Relaxed structures from a DFT study of a free-standing 0.22 nm thick (111) film of Ir (Fm-3m); 1 atomic layer

They can include metastable forms, forms that only their symmetry keeps from distorting, and reference structures, such as a clean host or a free molecule. Many lattices were held, and may come from another functional.

A film (1 Ir atom), relaxed in PBEsol:
1
Lattice="2.724 0 0 1.362 2.3591 0 0 0 15" pbc="T T F"
Ir 0 0 7.5

A film (1 Ir atom), relaxed in r2SCAN:
1
Lattice="2.724 0 0 1.362 2.3591 0 0 0 15" pbc="T T F"
Ir 0 0 7.5

A film (1 Ir atom, net moment 1.4 μB), relaxed in r2SCAN:
1
Lattice="2.724 0 0 1.362 2.3591 0 0 0 15" pbc="T T F"
Ir 0 0 7.5
